Relaxed surfaces of ScSb8Se8Ta40 (P4/mmm)

Miller indices refer to the conventional cell with roughly a = 9.6 Å, c = 12.9 Å. A slab's termination, or an adsorbate's site, needn't be the most stable one. Unless it was free, the lattice is the bulk crystal's, which may come from another functional.

A (100) slab (16 Sb, 2 Sc, 16 Se and 80 Ta atoms), relaxed in r2SCAN with the first 57 atoms held:
114
Lattice="9.632 0 0 0 13.0858 0 0 0 31.79" pbc="T T F"
Sc 0 0 12.266
Sb 2.42 1.844 12.266
Sb 7.212 1.844 12.266
Ta 4.816 3.341 12.266
Ta 0 3.425 12.266
Ta 2.413 4.935 12.266
Ta 7.219 4.935 12.266
Ta 0 6.543 12.266
Ta 4.816 6.543 12.266
Ta 2.413 8.151 12.266
Ta 7.219 8.151 12.266
Ta 0 9.661 12.266
Ta 4.816 9.745 12.266
Sb 2.42 11.241 12.266
Sb 7.212 11.241 12.266
Sb 0 1.844 14.686
Se 4.816 2.159 14.703
Ta 2.442 3.378 14.708
Ta 7.19 3.378 14.708
Ta 0 4.935 14.679
Ta 4.816 4.976 14.666
Ta 2.405 6.543 14.671
Ta 7.227 6.543 14.671
Ta 4.816 8.11 14.666
Ta 0 8.151 14.679
Ta 2.442 9.708 14.708
Ta 7.19 9.708 14.708
Se 4.816 10.927 14.703
Sb 0 11.241 14.686
Se 2.437 2.159 17.082
Se 7.195 2.159 17.082
Ta 0 3.341 17.082
Ta 4.816 3.372 17.082
Ta 2.4 4.976 17.082
Ta 7.232 4.976 17.082
Ta 0 6.543 17.082
Ta 4.816 6.543 17.082
Ta 2.4 8.11 17.082
Ta 7.232 8.11 17.082
Ta 0 9.745 17.082
Ta 4.816 9.714 17.082
Se 2.437 10.927 17.082
Se 7.195 10.927 17.082
Sb 0 1.844 19.478
Se 4.816 2.159 19.461
Ta 2.442 3.378 19.456
Ta 7.19 3.378 19.456
Ta 0 4.935 19.485
Ta 4.816 4.976 19.498
Ta 2.405 6.543 19.493
Ta 7.227 6.543 19.493
Ta 4.816 8.11 19.498
Ta 0 8.151 19.485
Ta 2.442 9.708 19.456
Ta 7.19 9.708 19.456
Se 4.816 10.927 19.461
Sb 0 11.241 19.478
Se 2.428 2.55 6.952
Se 7.204 2.55 6.952
Se 2.428 10.536 6.952
Se 7.204 10.536 6.952
Ta 0 3.497 7.557
Ta 4.816 3.522 7.583
Ta 2.401 5.073 7.608
Ta 7.231 5.073 7.608
Ta 0 6.543 7.646
Ta 2.401 8.013 7.608
Ta 7.231 8.013 7.608
Ta 0 9.589 7.557
Ta 4.816 9.564 7.583
Ta 4.816 6.543 7.66
Sb 0 1.798 9.783
Se 4.816 2.101 9.785
Ta 2.431 3.318 9.773
Ta 7.201 3.318 9.773
Ta 2.431 9.767 9.773
Ta 7.201 9.767 9.773
Se 4.816 10.985 9.785
Sb 0 11.288 9.783
Ta 0 4.912 9.897
Ta 4.816 4.947 9.916
Ta 4.816 8.139 9.916
Ta 0 8.174 9.897
Ta 2.41 6.543 9.965
Ta 7.222 6.543 9.965
Ta 2.407 4.917 21.832
Ta 7.225 4.917 21.832
Ta 0 6.543 21.81
Ta 4.816 6.543 21.787
Ta 2.407 8.169 21.832
Ta 7.225 8.169 21.832
Ta 0 3.353 21.947
Ta 0 9.733 21.947
Sb 2.392 1.777 21.955
Sb 7.24 1.777 21.955
Ta 4.816 3.27 21.96
Ta 4.816 9.816 21.96
Sb 2.392 11.309 21.955
Sb 7.24 11.309 21.955
Sc 0 0 22.94
Ta 4.816 5.078 24.121
Ta 2.406 6.543 24.087
Ta 7.226 6.543 24.087
Ta 4.816 8.008 24.121
Ta 2.457 3.523 24.194
Ta 7.175 3.523 24.194
Ta 0 5.021 24.157
Ta 0 8.065 24.157
Ta 2.457 9.563 24.194
Ta 7.175 9.563 24.194
Se 4.816 2.566 24.829
Se 4.816 10.52 24.829
Sb 0 2.28 24.917
Sb 0 10.806 24.917

A (201) slab (24 Sb, 3 Sc, 24 Se and 120 Ta atoms), relaxed in r2SCAN with the first 81 atoms held:
171
Lattice="9.632 0 0 0 27.8878 0 0 0 29.4555" pbc="T T F"
Ta 2.413 4.322 11.899
Ta 7.219 4.322 11.899
Ta 2.4 18.228 11.885
Ta 7.232 18.228 11.885
Sb 0 11.521 11.97
Sb 0 25.456 11.992
Se 4.816 11.822 12.062
Se 4.816 25.745 12.117
Ta 0 5.739 12.42
Ta 4.816 5.819 12.45
Ta 4.816 19.734 12.439
Ta 0 19.763 12.45
Ta 2.442 12.967 12.478
Ta 7.19 12.967 12.478
Ta 2.442 26.887 12.542
Ta 7.19 26.887 12.542
Se 2.437 20.872 12.858
Se 7.195 20.872 12.858
Sb 2.42 7.223 12.966
Sb 7.212 7.223 12.966
Ta 0 14.419 13.043
Ta 0 0.471 13.053
Ta 4.816 0.514 13.054
Ta 4.816 14.452 13.07
Ta 2.405 1.983 13.601
Ta 7.227 1.983 13.601
Sc 0 8.954 13.603
Ta 2.405 15.925 13.606
Ta 7.227 15.925 13.606
Ta 4.816 3.455 14.137
Ta 0 3.489 14.163
Sb 2.42 10.685 14.24
Sb 7.212 10.685 14.24
Ta 0 17.436 14.154
Ta 4.816 17.394 14.152
Se 2.437 24.924 14.349
Se 7.195 24.924 14.349
Ta 2.442 4.941 14.729
Ta 7.19 4.941 14.729
Ta 2.442 18.908 14.665
Ta 7.19 18.908 14.665
Ta 4.816 12.089 14.757
Ta 0 12.168 14.786
Ta 0 26.033 14.757
Ta 4.816 26.062 14.768
Se 4.816 6.086 15.145
Se 4.816 20.05 15.09
Sb 0 6.387 15.237
Sb 0 20.339 15.215
Ta 2.413 13.585 15.308
Ta 7.219 13.585 15.308
Ta 2.4 27.567 15.322
Ta 7.232 27.567 15.322
Ta 0 1.15 15.863
Ta 4.816 1.15 15.863
Ta 0 15.094 15.863
Ta 4.816 15.094 15.863
Ta 2.4 2.621 16.404
Ta 7.232 2.621 16.404
Ta 2.413 16.603 16.418
Ta 7.219 16.603 16.418
Sb 0 9.849 16.511
Sb 0 23.801 16.489
Se 4.816 10.138 16.636
Se 4.816 24.102 16.581
Ta 0 18.02 16.94
Ta 4.816 4.126 16.958
Ta 0 4.156 16.969
Ta 4.816 18.099 16.969
Ta 2.442 25.247 16.998
Ta 7.19 25.247 16.998
Ta 2.442 11.28 17.062
Ta 7.19 11.28 17.062
Se 2.437 5.264 17.377
Se 7.195 5.264 17.377
Sb 2.42 19.503 17.486
Sb 7.212 19.503 17.486
Ta 0 12.752 17.573
Ta 4.816 12.794 17.574
Ta 0 26.699 17.563
Ta 4.816 26.733 17.589
Sb 0 13.947 6.942
Sb 0 27.614 7.136
Se 4.816 0.108 7.186
Se 4.816 13.967 7.305
Ta 2.451 0.758 8.129
Ta 7.181 0.758 8.129
Ta 2.411 14.702 8.163
Ta 7.221 14.702 8.163
Ta 0 2.143 8.665
Ta 4.816 2.206 8.719
Ta 0 16.125 8.698
Ta 4.816 16.173 8.719
Ta 2.409 3.559 9.245
Ta 7.223 3.559 9.245
Ta 2.384 17.536 9.249
Ta 7.248 17.536 9.249
Sc 0 24.821 9.204
Sb 0 21.83 9.642
Ta 4.816 4.946 9.722
Ta 0 5.001 9.726
Ta 4.816 18.916 9.716
Sb 2.447 26.248 9.653
Sb 7.185 26.248 9.653
Se 2.422 12.629 9.76
Se 7.21 12.629 9.76
Ta 0 19.015 9.753
Se 4.816 7.538 9.947
Sb 0 7.807 9.963
Se 4.816 21.514 10.106
Ta 2.444 6.438 10.211
Ta 7.188 6.438 10.211
Ta 0 13.748 10.157
Ta 4.816 13.763 10.211
Ta 4.816 27.671 10.197
Ta 0 27.755 10.233
Ta 2.421 20.403 10.266
Ta 7.211 20.403 10.266
Ta 2.418 1.27 10.825
Ta 7.214 1.27 10.825
Ta 2.397 15.257 10.831
Ta 7.235 15.257 10.831
Ta 0 2.774 11.407
Ta 4.816 2.775 11.429
Ta 0 16.74 11.415
Ta 4.816 16.723 11.421
Ta 2.404 0.338 18.042
Ta 7.228 0.338 18.042
Ta 2.406 14.314 18.04
Ta 7.226 14.314 18.04
Sc 0 21.284 18.156
Ta 0 1.831 18.645
Ta 4.816 1.81 18.621
Ta 4.816 15.787 18.639
Ta 0 15.833 18.67
Ta 2.431 3.308 19.236
Ta 7.201 3.308 19.236
Ta 0 10.613 19.217
Ta 4.816 10.659 19.222
Ta 4.816 24.529 19.173
Ta 2.428 17.279 19.32
Ta 7.204 17.279 19.32
Ta 0 24.589 19.254
Se 2.424 9.541 19.443
Se 7.208 9.541 19.443
Sb 2.361 23.115 19.501
Sb 7.271 23.115 19.501
Se 4.816 4.44 19.699
Se 4.816 18.42 19.714
Ta 2.434 25.969 19.72
Ta 7.198 25.969 19.72
Ta 2.396 12.129 19.759
Ta 7.236 12.129 19.759
Sb 0 18.774 19.845
Sb 0 4.666 19.865
Ta 0 13.53 20.226
Ta 4.816 13.521 20.229
Ta 0 27.401 20.21
Ta 4.816 27.402 20.225
Ta 2.416 0.925 20.735
Ta 7.216 0.925 20.735
Ta 2.395 14.885 20.763
Ta 7.237 14.885 20.763
Ta 4.816 2.349 21.299
Ta 4.816 16.334 21.308
Ta 0 16.384 21.34
Ta 0 2.272 21.35
Se 2.425 17.047 22.22
Se 7.207 17.047 22.22
Sb 2.416 3.054 22.547
Sb 7.216 3.054 22.547

A (310) slab (32 Sb, 4 Sc, 32 Se and 160 Ta atoms), relaxed in r2SCAN with the first 75 atoms held:
228
Lattice="13.0858 0 0 0 30.459 0 0 0 27.0836" pbc="T T F"
Ta 3.378 1.501 11.328
Ta 9.708 1.501 11.328
Ta 4.976 6.846 12.049
Ta 8.11 6.846 12.049
Se 2.159 6.881 12.038
Se 10.927 6.881 12.038
Sb 1.844 14.464 12.036
Ta 4.935 14.466 12.042
Ta 8.151 14.466 12.042
Sb 11.241 14.464 12.036
Ta 4.935 22.078 12.048
Ta 8.151 22.078 12.048
Ta 4.976 29.695 12.039
Ta 8.11 29.695 12.039
Sb 1.844 22.072 12.051
Sb 11.241 22.072 12.051
Se 2.159 29.707 12.075
Se 10.927 29.707 12.075
Ta 3.341 4.569 12.808
Ta 6.543 4.569 12.808
Ta 9.745 4.569 12.808
Ta 3.378 12.141 12.787
Ta 9.708 12.141 12.787
Ta 6.543 12.187 12.81
Ta 3.341 19.798 12.808
Ta 6.543 19.798 12.808
Ta 9.745 19.798 12.808
Ta 6.543 27.41 12.807
Ta 3.378 27.456 12.83
Ta 9.708 27.456 12.83
Se 2.159 9.89 13.542
Se 10.927 9.89 13.542
Se 2.159 2.256 13.579
Ta 4.976 2.292 13.567
Ta 8.11 2.292 13.567
Se 10.927 2.256 13.579
Ta 4.976 9.902 13.577
Ta 8.11 9.902 13.577
Sb 1.844 17.525 13.566
Ta 4.935 17.519 13.568
Ta 8.151 17.519 13.568
Sb 11.241 17.525 13.566
Sb 1.844 25.132 13.581
Ta 4.935 25.13 13.575
Ta 8.151 25.13 13.575
Sb 11.241 25.132 13.581
Ta 3.372 0 14.331
Ta 6.543 0 14.331
Ta 9.714 0 14.331
Ta 3.378 7.636 14.288
Ta 6.543 7.613 14.335
Ta 9.708 7.636 14.288
Sc 0 15.23 14.331
Ta 3.425 15.23 14.331
Ta 6.543 15.23 14.331
Ta 9.661 15.23 14.331
Ta 6.543 22.846 14.328
Ta 3.378 22.823 14.374
Ta 9.708 22.823 14.374
Sb 1.844 5.327 15.082
Ta 4.935 5.329 15.088
Ta 8.151 5.329 15.088
Sb 11.241 5.327 15.082
Sb 1.844 12.934 15.096
Ta 4.935 12.94 15.094
Ta 8.151 12.94 15.094
Sb 11.241 12.934 15.096
Se 2.159 20.569 15.121
Ta 4.976 20.557 15.085
Ta 8.11 20.557 15.085
Se 10.927 20.569 15.121
Se 2.159 28.203 15.083
Ta 4.976 28.167 15.095
Ta 8.11 28.167 15.095
Se 10.927 28.203 15.083
Sb 2.569 12.693 6.786
Sb 10.52 12.691 6.794
Sb 10.904 5.117 7.043
Sb 2.231 5.175 6.999
Se 2.748 27.989 7.037
Se 2.707 20.221 7.087
Se 10.38 20.249 7.089
Ta 5.131 28.414 7.748
Ta 8.157 5.296 7.781
Ta 4.964 5.374 7.762
Ta 5.062 13.008 7.784
Ta 8.027 13.008 7.787
Ta 5.099 20.762 7.751
Ta 7.989 20.8 7.756
Ta 8.019 28.341 7.802
Sc 0.046 3.393 8.206
Sb 10.851 0.555 8.347
Ta 3.576 25.96 8.338
Ta 9.4 26.054 8.331
Ta 9.565 3.023 8.362
Ta 3.555 3.116 8.355
Ta 6.534 3.112 8.412
Ta 3.514 10.687 8.417
Ta 6.543 10.664 8.426
Ta 9.572 10.681 8.423
Ta 3.576 18.25 8.435
Ta 9.511 18.27 8.431
Ta 6.544 18.362 8.433
Ta 6.515 25.993 8.391
Sb 2.136 23.581 8.532
Sb 10.931 23.64 8.515
Sb 2.064 0.785 8.554
Se 2.396 15.981 8.714
Se 10.691 15.995 8.715
Se 2.326 8.406 8.815
Se 10.757 8.393 8.806
Ta 5.003 23.546 9.039
Ta 4.954 0.752 9.099
Ta 8.057 0.758 9.107
Ta 5.023 8.344 9.113
Ta 8.064 8.345 9.123
Ta 5.058 15.911 9.084
Ta 8.031 15.919 9.084
Ta 8.082 23.604 9.053
Ta 3.298 6.137 9.705
Ta 9.81 6.112 9.702
Ta 3.301 13.72 9.675
Ta 9.787 13.726 9.674
Ta 3.298 21.286 9.672
Ta 9.795 21.31 9.662
Ta 3.276 28.964 9.673
Ta 9.714 28.906 9.795
Ta 6.555 6.068 9.888
Ta 6.56 28.945 9.947
Ta 6.544 13.68 9.97
Ta 6.544 21.346 9.969
Sb 11.259 26.629 10.428
Sb 11.267 3.747 10.518
Sb 1.828 3.786 10.533
Se 2.127 11.415 10.517
Se 10.957 11.413 10.517
Se 2.13 19.02 10.52
Se 10.954 19.037 10.516
Sb 1.827 26.633 10.503
Ta 4.924 3.826 10.592
Ta 8.166 3.808 10.583
Ta 4.953 11.415 10.592
Ta 8.132 11.415 10.592
Ta 4.955 19.047 10.581
Ta 8.133 19.054 10.578
Sc 13.073 24.119 10.625
Ta 8.14 26.644 10.59
Ta 4.91 26.667 10.564
Ta 3.331 16.746 11.223
Ta 9.756 16.754 11.221
Ta 3.383 24.34 11.245
Ta 9.693 24.35 11.249
Ta 6.536 1.533 11.349
Ta 3.309 9.114 11.262
Ta 9.781 9.107 11.257
Ta 6.541 24.349 11.347
Ta 6.544 9.115 11.355
Ta 6.543 16.738 11.363
Ta 6.543 10.664 15.745
Ta 6.55 18.261 15.742
Ta 6.544 3.069 15.766
Ta 6.543 25.888 15.763
Ta 3.325 3.043 15.871
Ta 9.761 3.045 15.867
Ta 3.274 10.671 15.914
Ta 9.813 10.67 15.914
Ta 3.319 18.324 15.918
Ta 9.771 18.326 15.924
Ta 3.321 25.915 15.904
Ta 9.756 25.922 15.911
Ta 4.993 0.799 16.473
Ta 8.098 0.802 16.475
Ta 4.963 8.4 16.464
Ta 8.124 8.401 16.464
Ta 4.964 16.002 16.493
Ta 8.123 16 16.49
Ta 4.994 23.643 16.53
Ta 8.117 23.63 16.546
Se 2.157 0.761 16.616
Se 10.926 0.767 16.614
Sb 1.822 8.316 16.719
Sb 11.265 8.314 16.718
Sb 1.861 15.92 16.742
Sb 11.231 15.915 16.736
Se 10.933 23.502 16.731
Se 2.216 23.558 16.699
Sc 0.001 5.837 17.266
Ta 6.543 6.079 17.331
Ta 6.541 13.694 17.346
Ta 9.6 21.244 17.296
Ta 3.566 21.281 17.284
Ta 3.533 29.053 17.315
Ta 9.548 29.052 17.311
Ta 3.601 6.164 17.396
Ta 9.486 6.164 17.396
Ta 3.571 13.702 17.396
Ta 9.515 13.699 17.391
Ta 6.485 21.3 17.354
Ta 6.55 28.996 17.353
Ta 5.098 11.326 18.032
Ta 7.989 11.327 18.032
Ta 5.094 18.924 18.02
Ta 5.037 26.674 18.023
Ta 8.054 26.666 18.017
Ta 5.029 3.726 18.056
Ta 8.06 3.727 18.056
Ta 7.998 18.911 18.051
Se 10.586 19.164 18.532
Ta 6.545 1.411 18.609
Ta 3.658 1.525 18.619
Ta 9.433 1.535 18.626
Ta 6.545 8.932 18.587
Ta 3.696 9.162 18.647
Ta 9.395 9.166 18.645
Se 2.558 11.591 18.6
Se 10.529 11.593 18.603
Ta 6.548 16.539 18.616
Se 2.534 19.201 18.555
Ta 6.503 24.415 18.648
Ta 3.643 24.571 18.647
Ta 9.56 24.554 18.621
Sb 2.219 4.03 18.657
Sb 10.87 4.035 18.661
Ta 9.393 16.734 18.661
Ta 3.689 16.75 18.667
Sb 2.34 27.035 18.84
Sb 10.758 27.038 18.82
Se 8.137 22.393 19.206

A (110) slab (16 Sb, 2 Sc, 16 Se and 80 Ta atoms), relaxed in r2SCAN with the first 57 atoms held:
114
Lattice="13.0858 0 0 0 13.6217 0 0 0 26.8754" pbc="T T F"
Sc 0 0 10.904
Ta 3.425 0 10.904
Ta 6.543 0 10.904
Ta 9.661 0 10.904
Ta 6.543 3.401 10.904
Ta 3.378 3.454 10.904
Ta 9.708 3.454 10.904
Ta 3.372 6.811 10.904
Ta 6.543 6.811 10.904
Ta 9.714 6.811 10.904
Ta 3.378 10.168 10.904
Ta 6.543 10.22 10.904
Ta 9.708 10.168 10.904
Sb 1.844 1.711 12.615
Ta 4.935 1.706 12.61
Ta 8.151 1.706 12.61
Sb 11.241 1.711 12.615
Se 2.159 5.129 12.585
Ta 4.976 5.102 12.612
Ta 8.11 5.102 12.612
Se 10.927 5.129 12.585
Se 2.159 8.493 12.585
Ta 4.976 8.519 12.612
Ta 8.11 8.519 12.612
Se 10.927 8.493 12.585
Sb 1.844 11.911 12.615
Ta 4.935 11.915 12.61
Ta 8.151 11.915 12.61
Sb 11.241 11.911 12.615
Ta 6.543 0 14.305
Ta 3.341 3.405 14.309
Ta 6.543 3.405 14.309
Ta 9.745 3.405 14.309
Ta 3.378 6.811 14.261
Ta 6.543 6.811 14.313
Ta 9.708 6.811 14.261
Ta 3.341 10.216 14.309
Ta 6.543 10.216 14.309
Ta 9.745 10.216 14.309
Ta 3.378 0 14.357
Ta 9.708 0 14.357
Se 2.159 1.682 16.033
Ta 4.976 1.708 16.006
Ta 8.11 1.708 16.006
Se 10.927 1.682 16.033
Sb 1.844 5.1 16.003
Ta 4.935 5.104 16.008
Ta 8.151 5.104 16.008
Sb 11.241 5.1 16.003
Sb 1.844 8.522 16.003
Ta 4.935 8.517 16.008
Ta 8.151 8.517 16.008
Sb 11.241 8.522 16.003
Se 2.159 11.94 16.033
Ta 4.976 11.913 16.006
Ta 8.11 11.913 16.006
Se 10.927 11.94 16.033
Ta 3.868 0 7.49
Ta 6.543 0 7.54
Ta 9.218 0 7.49
Ta 6.543 3.379 7.534
Ta 6.543 6.811 7.53
Ta 6.543 10.243 7.534
Ta 3.812 3.431 7.568
Ta 9.274 3.431 7.568
Ta 3.816 6.811 7.598
Ta 9.27 6.811 7.598
Ta 3.812 10.191 7.568
Ta 9.274 10.191 7.568
Sb 1.997 1.666 8.921
Sb 11.088 1.666 8.921
Sb 1.997 11.956 8.921
Sb 11.088 11.956 8.921
Se 2.296 5.129 9.033
Se 10.79 5.129 9.033
Se 2.296 8.493 9.033
Se 10.79 8.493 9.033
Ta 4.992 1.708 9.25
Ta 8.093 1.708 9.25
Ta 5.039 5.107 9.259
Ta 8.047 5.107 9.259
Ta 5.039 8.515 9.259
Ta 8.047 8.515 9.259
Ta 4.992 11.914 9.25
Ta 8.093 11.914 9.25
Ta 6.543 3.45 17.55
Ta 6.543 10.172 17.55
Ta 6.543 0 17.687
Ta 3.398 6.811 17.74
Ta 6.543 6.811 17.677
Ta 9.688 6.811 17.74
Ta 3.364 0 17.779
Ta 9.722 0 17.779
Ta 3.256 3.377 17.768
Ta 9.83 3.377 17.768
Ta 3.256 10.245 17.768
Ta 9.83 10.245 17.768
Sc 0 6.811 18.604
Ta 4.931 4.979 19.148
Ta 8.155 4.979 19.148
Ta 4.931 8.643 19.148
Ta 8.155 8.643 19.148
Ta 5.016 1.952 19.152
Ta 8.07 1.952 19.152
Ta 5.016 11.67 19.152
Ta 8.07 11.67 19.152
Se 2.475 1.657 19.588
Se 10.611 1.657 19.588
Se 2.475 11.965 19.588
Se 10.611 11.965 19.588
Sb 2.22 5.176 19.854
Sb 10.866 5.176 19.854
Sb 2.22 8.446 19.854
Sb 10.866 8.446 19.854

A (210) slab (24 Sb, 3 Sc, 24 Se and 120 Ta atoms), relaxed in r2SCAN with the first 57 atoms held:
171
Lattice="13.0858 0 0 0 21.5378 0 0 0 26.8178" pbc="T T F"
Se 2.159 1.09 11.81
Ta 4.976 1.073 11.777
Ta 8.11 1.073 11.777
Se 10.927 1.09 11.81
Ta 3.341 6.461 11.784
Ta 6.543 6.461 11.784
Ta 9.745 6.461 11.784
Se 2.159 11.833 11.758
Ta 4.976 11.849 11.791
Ta 8.11 11.849 11.791
Se 10.927 11.833 11.758
Sc 0 17.23 11.784
Ta 3.425 17.23 11.784
Ta 6.543 17.23 11.784
Ta 9.661 17.23 11.784
Ta 3.378 9.707 12.815
Ta 9.708 9.707 12.815
Se 2.159 4.281 12.874
Ta 4.976 4.315 12.857
Ta 8.11 4.315 12.857
Se 10.927 4.281 12.874
Ta 6.543 9.691 12.865
Sb 1.844 15.066 12.866
Ta 4.935 15.072 12.863
Ta 8.151 15.072 12.863
Sb 11.241 15.066 12.866
Ta 3.378 20.507 12.876
Ta 6.543 20.457 12.86
Ta 9.708 20.507 12.876
Ta 3.372 2.154 13.938
Ta 6.543 2.154 13.938
Ta 9.714 2.154 13.938
Sb 1.844 7.533 13.927
Ta 4.935 7.536 13.933
Ta 8.151 7.536 13.933
Sb 11.241 7.533 13.927
Ta 3.341 12.923 13.938
Ta 6.543 12.923 13.938
Ta 9.745 12.923 13.938
Sb 1.844 18.312 13.948
Ta 4.935 18.309 13.942
Ta 8.151 18.309 13.942
Sb 11.241 18.312 13.948
Se 2.159 0.026 15.001
Se 10.927 0.026 15.001
Ta 3.378 5.339 14.999
Ta 9.708 5.339 14.999
Ta 6.543 5.388 15.016
Sb 1.844 10.779 15.009
Ta 4.935 10.774 15.012
Ta 8.151 10.774 15.012
Sb 11.241 10.779 15.009
Ta 6.543 16.155 15.011
Ta 4.976 21.531 15.018
Ta 8.11 21.531 15.018
Ta 3.378 16.138 15.06
Ta 9.708 16.138 15.06
Se 2.748 20.113 7.088
Se 10.338 20.113 7.088
Se 2.664 9.411 7.21
Se 10.422 9.411 7.21
Ta 3.773 4.503 7.641
Ta 9.313 4.503 7.641
Ta 6.543 4.528 7.697
Ta 5.108 9.914 7.679
Ta 7.978 9.914 7.679
Ta 3.746 15.135 7.682
Ta 9.34 15.135 7.682
Ta 6.543 15.258 7.671
Ta 5.122 20.738 7.663
Ta 7.963 20.738 7.663
Sb 2.176 2.151 8.086
Sb 10.91 2.151 8.086
Se 2.399 12.9 8.317
Se 10.687 12.9 8.317
Ta 6.543 7.547 8.542
Ta 3.645 18.197 8.511
Ta 9.441 18.197 8.511
Ta 5.017 2.2 8.583
Ta 8.069 2.2 8.583
Ta 3.599 7.45 8.601
Ta 9.487 7.45 8.601
Ta 5.079 12.93 8.591
Ta 8.006 12.93 8.591
Ta 6.543 18.344 8.554
Sb 1.866 5.374 9.542
Sb 11.22 5.374 9.542
Ta 3.33 10.771 9.535
Ta 9.755 10.771 9.535
Sb 1.881 16.195 9.511
Sb 11.205 16.195 9.511
Ta 3.329 21.526 9.52
Ta 9.757 21.526 9.52
Ta 4.998 16.131 9.747
Ta 8.088 16.131 9.747
Ta 6.543 0.047 9.791
Sc 0 3.029 9.825
Ta 4.99 5.38 9.774
Ta 8.096 5.38 9.774
Ta 6.543 10.8 9.788
Sb 1.884 19.369 10.608
Sb 11.202 19.369 10.608
Ta 3.344 3.189 10.708
Ta 9.742 3.189 10.708
Se 2.185 8.639 10.651
Ta 4.969 8.612 10.69
Ta 8.117 8.612 10.69
Se 10.901 8.639 10.651
Ta 3.314 13.937 10.662
Ta 9.772 13.937 10.662
Ta 4.928 19.394 10.681
Ta 8.158 19.394 10.681
Ta 6.543 3.219 10.769
Ta 6.543 13.988 10.797
Ta 6.543 8.627 16.019
Ta 6.543 19.389 16.003
Se 2.158 3.211 16.136
Ta 4.969 3.223 16.095
Ta 8.117 3.223 16.095
Se 10.928 3.211 16.136
Ta 3.375 8.644 16.119
Ta 9.71 8.644 16.119
Ta 4.958 13.988 16.097
Ta 8.127 13.988 16.097
Ta 3.325 19.427 16.137
Ta 9.761 19.427 16.137
Se 2.171 14.009 16.168
Se 10.915 14.009 16.168
Sc 0 8.924 16.673
Ta 6.543 1.054 17.016
Ta 4.987 6.45 17.041
Ta 8.099 6.45 17.041
Ta 6.543 11.801 16.999
Ta 5.015 17.256 17.041
Ta 8.071 17.256 17.041
Ta 3.368 1.098 17.196
Ta 9.717 1.098 17.196
Se 2.214 17.242 17.246
Se 10.872 17.242 17.246
Sb 1.89 6.488 17.296
Sb 11.195 6.488 17.296
Ta 3.318 11.857 17.274
Ta 9.768 11.857 17.274
Ta 3.542 4.323 18.183
Ta 6.543 4.307 18.246
Ta 9.543 4.323 18.183
Ta 5.005 9.66 18.198
Ta 8.081 9.66 18.198
Ta 6.543 15.06 18.231
Ta 3.607 15.186 18.194
Ta 9.479 15.186 18.194
Ta 5.034 20.417 18.169
Ta 8.052 20.417 18.169
Sb 2.176 9.663 18.718
Sb 10.91 9.663 18.718
Sb 2.306 20.698 18.912
Sb 10.78 20.698 18.912
Ta 5.069 1.978 19.114
Ta 8.017 1.978 19.114
Ta 6.543 7.379 19.095
Ta 5.11 12.706 19.098
Ta 7.976 12.706 19.098
Ta 6.543 18.107 19.091
Ta 3.734 18.273 19.12
Ta 9.352 18.273 19.12
Ta 3.802 7.338 19.188
Ta 9.284 7.338 19.188
Se 2.694 13.291 19.641
Se 10.392 13.291 19.641
Sb 2.544 2.544 20.007
Sb 10.542 2.544 20.007
